Relaxed structures from a DFT study of the midpoint of the slip by 1/6[11-2] on (111) in a random fcc Ag0.917Cu0.083 alloy

They can include metastable forms and reference structures, such as a clean host or a free molecule. Learned potentials proposed many of the starting structures, and made any amorphous part.

The alloy (Ag66Cu6), relaxed in r2SCAN with the slip held at 50% of its length:
72
Lattice="8.6314 -4.9833 0 0 9.9667 0 0.7193 0.4153 14.1734" pbc="T T T"
Ag 4.308 0.828 1.15
Ag 7.17 0.798 1.147
Ag 5.747 -1.67 1.195
Ag 1.471 0.874 1.154
Ag 0.086 3.323 1.175
Cu 2.882 3.331 1.19
Ag 5.701 3.325 1.216
Ag 8.601 3.318 1.182
Ag 1.457 5.782 1.179
Ag 4.311 5.808 1.221
Ag 7.174 5.838 1.245
Ag 2.855 8.313 1.156
Ag 4.332 -0.873 3.529
Ag 7.179 -0.869 3.521
Ag 2.886 1.687 3.494
Ag 8.619 1.658 3.513
Ag 1.48 4.158 3.544
Ag 7.165 4.194 3.549
Cu 5.752 6.649 3.528
Ag 1.439 9.141 3.524
Ag 8.617 -3.314 3.552
Ag 5.744 1.657 3.552
Ag 4.296 4.187 3.553
Ag 2.911 6.625 3.563
Ag 5.725 5.012 5.846
Ag 7.171 -2.497 5.851
Ag 2.888 0.019 5.878
Ag 5.74 0.02 5.91
Ag 8.646 0.003 5.863
Ag 7.191 2.508 5.895
Ag 1.48 2.561 5.929
Ag 4.272 2.571 5.934
Cu 2.874 4.953 5.921
Ag 8.66 4.998 5.904
Ag 1.465 7.433 5.87
Ag 4.316 7.428 5.854
Ag 5.746 -1.67 8.235
Ag 8.62 -1.659 8.238
Cu 2.878 3.326 8.229
Ag 8.661 3.328 8.234
Ag 1.481 5.743 8.172
Ag 4.274 5.734 8.188
Ag 7.195 5.809 8.234
Ag 2.882 8.302 8.21
Ag 7.183 0.83 8.269
Ag 1.483 0.911 8.276
Ag 4.283 0.913 8.289
Ag 5.743 3.318 8.26
Ag 4.298 -0.824 10.539
Cu 2.873 1.698 10.503
Ag 1.473 4.095 10.506
Ag 8.656 -3.313 10.625
Ag 8.665 1.667 10.552
Ag 4.262 4.056 10.569
Ag 7.194 4.143 10.595
Ag 2.882 6.619 10.575
Ag 5.734 6.61 10.574
Ag 1.482 9.199 10.59
Ag 7.179 -0.811 10.685
Ag 5.73 1.619 10.721
Ag 3.63 0.456 12.89
Ag 2.194 2.893 12.931
Ag 5.064 -2.019 12.987
Ag 0.715 0.402 13.038
Ag 7.859 2.841 12.998
Ag 0.678 5.371 12.956
Ag 3.61 5.384 13.038
Ag 6.487 5.412 13.025
Ag 2.148 7.876 12.993
Ag 7.911 -2.056 13.058
Cu 6.466 0.4 13.072
Ag 5.027 2.922 13.08

The alloy (Ag66Cu6), relaxed in r2SCAN with the slip held at 50% of its length:
72
Lattice="8.6316 -4.9835 0 0 9.9669 0 -0.7193 0.4153 14.1731" pbc="T T T"
Ag 3.602 1.298 1.225
Ag 5.075 3.702 1.227
Ag 5.035 -1.238 1.284
Ag 6.49 1.257 1.348
Ag 3.612 6.232 1.313
Ag 6.531 6.176 1.32
Ag 0.689 6.275 1.337
Ag 2.097 8.743 1.296
Ag 7.907 -1.275 1.384
Ag 0.694 1.253 1.391
Cu 7.911 3.715 1.354
Ag 2.151 3.769 1.35
Ag 5.102 -2.918 3.649
Ag 3.589 -0.418 3.629
Ag 6.507 4.577 3.615
Ag 0.692 9.564 3.647
Cu 7.925 -2.903 3.692
Ag 6.474 -0.434 3.684
Ag 2.136 2.085 3.71
Ag 4.989 2.091 3.693
Ag 7.901 2.1 3.662
Ag 0.688 4.54 3.704
Ag 3.609 4.542 3.7
Ag 2.173 7.038 3.678
Ag 7.927 -4.543 5.974
Ag 6.518 -2.086 5.986
Ag 2.187 0.438 6.019
Ag 7.896 0.437 6.044
Ag 5.009 0.459 6.026
Ag 0.77 2.906 6.049
Ag 6.422 2.919 6.023
Ag 5.027 5.362 6.014
Ag 0.728 7.886 6.016
Ag 3.617 7.876 6.005
Cu 3.56 2.924 6.081
Ag 2.181 5.326 6.066
Ag 5.048 -1.245 8.345
Cu 2.18 3.719 8.325
Ag 2.169 -1.239 8.366
Ag 7.95 -1.248 8.38
Ag 0.743 1.284 8.391
Ag 3.584 1.325 8.364
Ag 6.438 1.27 8.431
Ag 4.968 3.716 8.366
Ag 7.913 3.74 8.357
Ag 0.73 6.198 8.382
Ag 3.575 6.189 8.381
Ag 6.48 6.218 8.362
Ag 5.037 -2.906 10.703
Ag 3.627 -0.363 10.686
Ag 6.46 -0.386 10.736
Ag 2.222 2.105 10.718
Ag 0.743 4.543 10.696
Ag 3.604 4.501 10.704
Ag 6.452 4.52 10.72
Ag 2.155 7.055 10.724
Ag 0.711 9.554 10.731
Ag 7.914 -2.925 10.767
Cu 5.015 2.108 10.78
Ag 7.858 2.07 10.753
Ag 3.587 -2.061 13.047
Ag 2.164 0.428 13.042
Ag 4.995 0.516 13.037
Cu 3.632 2.895 12.964
Ag 5.007 5.401 13.037
Ag 6.462 -2.053 13.091
Ag 7.917 0.394 13.105
Ag 0.78 2.878 13.104
Ag 6.406 2.94 13.126
Ag 2.193 5.331 13.068
Ag 0.708 7.863 13.067
Ag 7.885 5.364 13.183

The alloy (Ag66Cu6), relaxed in r2SCAN with the slip held at 50% of its length:
72
Lattice="8.6316 -4.9835 0 0 9.9669 0 0 -0.8306 14.1729" pbc="T T T"
Ag 2.854 -1.65 1.202
Ag 5.765 -1.628 1.222
Ag 4.302 0.863 1.217
Ag 7.215 0.891 1.24
Ag 0.01 3.323 1.229
Ag 2.896 3.315 1.215
Ag 5.744 3.312 1.174
Cu 8.622 3.297 1.168
Ag 1.427 5.859 1.246
Ag 7.239 -4.217 1.343
Ag 4.331 5.837 1.258
Ag 1.387 0.77 1.365
Ag 7.244 3.383 3.532
Ag 4.3 -1.684 3.639
Ag 1.392 8.37 3.554
Ag 7.204 -1.706 3.651
Ag 2.887 0.841 3.723
Ag 5.736 0.838 3.682
Ag 8.621 0.83 3.668
Cu 0.01 0.856 3.729
Ag 1.417 3.262 3.657
Ag 4.329 3.29 3.68
Ag 2.867 5.781 3.674
Ag 5.778 5.803 3.694
Ag 0.013 9.161 5.941
Ag 7.232 -3.325 5.99
Ag 2.9 -0.814 6.008
Ag 5.731 -0.79 6.011
Ag 8.623 -0.812 6.019
Ag 1.492 1.663 6.04
Ag 7.145 1.682 5.998
Ag 2.904 4.076 6.048
Ag 5.748 4.106 6.004
Ag 4.324 6.626 6.02
Ag 1.445 6.658 5.989
Cu 4.286 1.674 6.073
Ag 5.763 -2.492 8.344
Cu 2.904 2.471 8.313
Ag 7.196 4.974 8.347
Ag 0.002 7.485 8.333
Ag 1.463 0.04 8.376
Ag 7.16 0.024 8.404
Ag 4.303 0.073 8.354
Ag 0.039 2.496 8.361
Ag 5.687 2.465 8.357
Ag 4.293 4.934 8.382
Ag 1.456 4.957 8.355
Ag 2.884 7.482 8.363
Ag 8.629 -4.163 10.737
Ag 4.338 -1.612 10.688
Ag 7.176 -1.635 10.714
Ag 8.593 0.826 10.708
Ag 2.945 0.857 10.713
Ag 4.328 3.25 10.716
Ag 1.472 3.299 10.665
Ag 7.169 3.282 10.694
Ag 2.868 5.815 10.726
Ag 5.748 5.807 10.707
Ag 1.435 8.315 10.723
Cu 5.728 0.851 10.756
Ag 5.728 -0.754 13.022
Cu 4.346 1.648 12.996
Ag 7.14 1.66 13.03
Ag 4.308 6.664 13.05
Ag 7.187 -3.336 13.081
Ag 2.883 -0.783 13.066
Ag 1.487 1.641 13.072
Ag 0.009 4.135 13.051
Ag 2.901 4.112 13.059
Ag 5.732 4.136 13.062
Ag 8.619 4.129 13.128
Ag 1.4 6.648 13.08

The alloy (Ag66Cu6), relaxed in r2SCAN with the slip held at 50% of its length:
72
Lattice="8.6316 -4.9835 0 0 9.9669 0 0.7193 0.4153 14.1695" pbc="T T T"
Ag 5.75 -1.633 1.202
Ag 1.395 0.802 1.236
Ag 4.317 0.868 1.203
Ag 7.207 0.879 1.229
Ag 2.917 3.317 1.21
Ag 5.774 3.317 1.223
Cu 8.615 3.311 1.201
Ag 1.43 5.83 1.24
Ag 7.219 5.794 1.233
Ag 2.834 8.304 1.221
Ag 8.641 -1.684 1.252
Ag 4.326 5.816 1.264
Cu 8.626 -3.324 3.514
Ag 8.633 1.686 3.542
Ag 7.251 4.184 3.524
Ag 1.404 9.122 3.511
Ag 4.304 -0.831 3.562
Ag 7.197 -0.815 3.561
Ag 2.786 1.639 3.572
Ag 1.411 4.097 3.595
Ag 2.906 6.608 3.618
Ag 5.842 6.661 3.575
Ag 5.715 1.7 3.681
Ag 4.342 4.121 3.686
Ag 7.951 -2.114 5.894
Ag 0.726 0.451 5.885
Ag 5.035 -2.097 5.99
Ag 6.469 0.423 6.027
Ag 3.648 0.463 5.987
Ag 2.266 2.931 6.04
Ag 7.835 2.9 5.982
Ag 6.436 5.336 5.983
Ag 0.71 5.417 5.989
Ag 2.147 7.915 5.979
Cu 5.007 2.924 6.122
Ag 3.61 5.355 6.082
Ag 7.916 -3.746 8.304
Ag 6.492 -1.264 8.322
Ag 3.606 -1.239 8.339
Ag 2.183 1.281 8.347
Ag 0.751 3.739 8.321
Cu 3.625 3.719 8.331
Ag 0.714 8.739 8.309
Ag 5.03 1.312 8.358
Ag 7.883 1.272 8.398
Ag 6.409 3.714 8.357
Ag 2.159 6.215 8.356
Ag 5.014 6.186 8.383
Ag 2.184 4.546 10.647
Ag 6.471 -2.918 10.694
Ag 2.159 -0.41 10.698
Ag 5.063 -0.376 10.673
Ag 7.901 -0.387 10.694
Ag 0.72 2.068 10.699
Ag 3.664 2.099 10.701
Ag 5.042 4.494 10.711
Ag 7.886 4.531 10.676
Ag 0.676 7.065 10.708
Ag 3.585 7.064 10.72
Cu 6.447 2.101 10.751
Ag 5.025 -2.064 13.047
Ag 7.912 -2.077 13.046
Ag 3.613 0.452 13.043
Ag 6.452 0.492 13.002
Ag 2.209 2.897 13.043
Cu 5.068 2.894 12.996
Ag 7.855 2.912 13.037
Ag 0.728 5.38 13.048
Ag 3.616 5.362 13.048
Ag 0.704 0.383 13.072
Ag 6.441 5.37 13.051
Ag 2.116 7.897 13.085

The alloy (Ag66Cu6), relaxed in r2SCAN with the slip held at 50% of its length:
72
Lattice="8.6316 -4.9835 0 0 9.9669 0 -0.7193 0.4153 14.1715" pbc="T T T"
Ag 7.223 -4.169 1.237
Ag 5.748 -1.633 1.191
Ag 4.311 0.863 1.175
Ag 7.215 0.868 1.202
Ag 0.012 3.293 1.249
Ag 2.916 3.311 1.179
Ag 5.783 3.318 1.18
Ag 1.431 5.827 1.222
Ag 4.322 5.826 1.231
Cu -0.015 8.295 1.2
Ag 2.819 8.311 1.219
Ag 1.397 0.811 1.259
Ag 4.308 -0.843 3.549
Ag 7.234 4.173 3.515
Ag -0.007 6.676 3.524
Ag 1.405 9.154 3.54
Ag 5.81 -3.326 3.56
Ag 7.206 -0.846 3.552
Cu 0.015 1.674 3.58
Ag 2.84 1.667 3.594
Ag 5.72 1.667 3.581
Ag 1.425 4.112 3.578
Ag 4.314 4.124 3.596
Ag 2.883 6.615 3.6
Ag 7.231 -2.492 5.872
Ag 0.01 0.045 5.873
Ag 2.903 0.021 5.907
Ag 5.731 0.038 5.924
Cu 4.316 2.481 5.871
Ag 7.136 2.501 5.909
Ag 5.745 4.944 5.897
Ag -0.003 5.006 5.892
Ag 1.427 7.486 5.913
Ag 4.325 7.45 5.93
Ag 1.495 2.507 5.98
Ag 2.894 4.899 6.012
Ag 7.955 -1.251 8.314
Ag 2.173 -1.239 8.333
Ag 5.044 -1.246 8.329
Ag 3.592 1.328 8.28
Ag 4.962 3.707 8.277
Ag 7.928 3.741 8.306
Ag 0.742 6.191 8.33
Ag 6.473 6.223 8.31
Ag 0.746 1.276 8.359
Ag 6.443 1.272 8.382
Cu 2.147 3.734 8.385
Ag 3.575 6.191 8.372
Ag 0.743 4.546 10.648
Ag 7.908 -2.919 10.701
Ag 0.716 -0.412 10.699
Ag 3.621 -0.36 10.654
Ag 6.463 -0.387 10.684
Ag 2.233 2.098 10.683
Cu 5.01 2.101 10.717
Ag 7.874 2.074 10.691
Ag 3.613 4.492 10.682
Ag 6.442 4.522 10.65
Ag 2.146 7.066 10.707
Ag 5.029 7.056 10.688
Ag 3.581 -2.054 13.033
Ag 6.472 -2.076 13.044
Ag 7.923 0.392 13.036
Ag 2.168 0.454 13.035
Ag 5.012 0.494 12.984
Ag 0.768 2.892 13.035
Cu 3.634 2.895 12.969
Ag 6.421 2.908 13.011
Ag 2.182 5.36 13.027
Ag 5.007 5.375 13.029
Ag 7.896 5.365 13.078
Ag 0.676 7.893 13.076

The alloy (Ag66Cu6), relaxed in r2SCAN with the slip held at 50% of its length:
72
Lattice="8.6316 -4.9835 0 0 9.9669 0 0 -0.8306 14.1756" pbc="T T T"
Ag 7.219 -4.172 1.208
Ag 2.824 -1.655 1.216
Ag 5.747 -1.632 1.178
Ag 4.318 0.868 1.173
Ag 7.219 0.87 1.194
Ag 0.002 3.292 1.23
Ag 2.912 3.31 1.156
Ag 5.783 3.321 1.167
Cu 8.624 3.317 1.189
Ag 1.431 5.823 1.2
Ag 4.32 5.819 1.2
Ag 1.394 0.811 1.25
Ag 5.807 -3.328 3.529
Ag 1.412 -0.812 3.537
Ag 4.311 -0.835 3.545
Ag 7.201 -0.839 3.545
Ag 8.629 1.691 3.515
Ag 7.238 4.173 3.495
Cu 0.008 1.667 3.556
Ag 2.849 1.662 3.578
Ag 5.72 1.674 3.589
Ag 1.413 4.113 3.551
Ag 4.313 4.116 3.572
Ag 2.885 6.616 3.567
Ag 7.228 -2.498 5.843
Ag 4.328 -2.509 5.893
Ag 0.019 0.028 5.861
Ag 2.914 0.031 5.928
Ag 8.615 0.029 5.908
Ag 5.733 0.051 5.931
Ag 1.483 2.485 5.904
Ag 7.159 2.5 5.896
Ag 2.895 4.906 5.938
Ag 5.745 4.954 5.866
Ag 1.448 7.469 5.902
Cu 4.275 2.49 5.951
Ag 7.198 -4.156 8.23
Ag 5.755 -1.67 8.217
Ag 0.021 3.321 8.205
Cu 2.913 3.294 8.151
Ag 5.689 3.332 8.17
Ag 0.006 8.314 8.235
Ag 2.878 -1.658 8.256
Ag 1.482 0.888 8.294
Ag 4.322 0.904 8.324
Ag 1.448 5.757 8.279
Ag 4.286 5.774 8.263
Ag 7.149 0.843 8.365
Ag 7.183 -1.604 10.642
Ag 4.309 3.249 10.597
Ag 1.482 3.31 10.555
Ag 7.149 3.265 10.626
Ag 8.626 -4.161 10.686
Ag 4.345 -1.621 10.658
Ag 8.611 0.832 10.715
Ag 2.877 5.823 10.703
Ag 5.753 5.81 10.665
Ag 1.433 8.309 10.69
Ag 2.943 0.821 10.75
Cu 5.718 0.859 10.77
Ag 7.183 -3.316 13.019
Ag 5.737 -0.753 12.983
Ag 1.472 1.653 13.025
Cu 4.357 1.663 12.969
Ag 7.149 1.668 13.016
Ag 0.016 4.124 13.013
Ag 2.899 4.102 12.989
Ag 5.717 4.122 12.993
Ag 4.304 6.662 13.028
Ag 2.887 -0.801 13.055
Ag 8.612 4.124 13.059
Ag 1.404 6.651 13.078

The alloy (Ag66Cu6), relaxed in r2SCAN with the slip held at 50% of its length:
72
Lattice="8.6316 -4.9835 0 0 9.9669 0 0.7193 0.4153 14.174" pbc="T T T"
Ag 4.317 0.862 1.138
Ag 2.914 3.308 1.149
Ag 8.641 -1.693 1.211
Ag 5.747 -1.634 1.153
Ag 1.405 0.816 1.229
Ag 7.209 0.857 1.183
Ag 5.776 3.319 1.168
Cu 8.623 3.317 1.19
Ag 1.423 5.83 1.194
Ag 4.323 5.826 1.202
Ag 7.223 5.796 1.212
Ag 2.824 8.317 1.185
Cu 8.646 -3.314 3.543
Ag 7.207 -0.85 3.527
Ag 4.312 -0.841 3.514
Ag 8.62 1.691 3.506
Ag 1.418 4.117 3.537
Ag 7.23 4.172 3.494
Ag 5.81 6.638 3.533
Ag 1.407 9.155 3.508
Ag 2.853 1.665 3.558
Ag 5.716 1.671 3.57
Ag 4.316 4.122 3.574
Ag 2.882 6.622 3.558
Ag 7.237 -2.498 5.846
Ag 8.642 5.014 5.837
Ag 2.908 0.021 5.88
Ag 5.737 0.035 5.889
Ag 8.623 0.025 5.889
Ag 1.491 2.491 5.893
Cu 4.28 2.505 5.943
Ag 7.143 2.506 5.89
Ag 2.898 4.91 5.936
Ag 5.74 4.944 5.889
Ag 1.442 7.48 5.884
Ag 4.331 7.455 5.891
Ag 5.771 -1.665 8.216
Ag 8.679 -1.66 8.224
Ag 1.457 0.862 8.231
Ag 4.31 0.9 8.215
Cu 2.902 3.302 8.182
Ag 5.676 3.3 8.238
Ag 8.631 3.333 8.225
Ag 1.453 5.796 8.245
Ag 7.191 5.805 8.226
Ag 2.892 8.315 8.247
Ag 7.164 0.857 8.285
Ag 4.287 5.766 8.273
Ag 2.917 1.683 10.529
Ag 1.476 4.135 10.538
Ag 8.628 -3.346 10.605
Ag 4.366 -0.76 10.57
Ag 7.197 -0.815 10.581
Cu 5.722 1.699 10.619
Ag 8.583 1.657 10.608
Ag 4.329 4.076 10.628
Ag 7.149 4.089 10.581
Ag 5.748 6.639 10.585
Ag 2.876 6.661 10.627
Ag 1.44 9.142 10.607
Ag 6.438 0.501 12.921
Cu 5.07 2.881 12.945
Ag 5.01 -2.065 12.997
Ag 7.899 -2.083 13.012
Ag 3.606 0.465 12.99
Ag 2.204 2.897 12.99
Ag 7.898 2.921 13.044
Ag 0.72 5.369 12.998
Ag 3.617 5.361 13.015
Ag 6.442 5.361 13.001
Ag 0.715 0.394 13.068
Ag 2.119 7.897 13.061
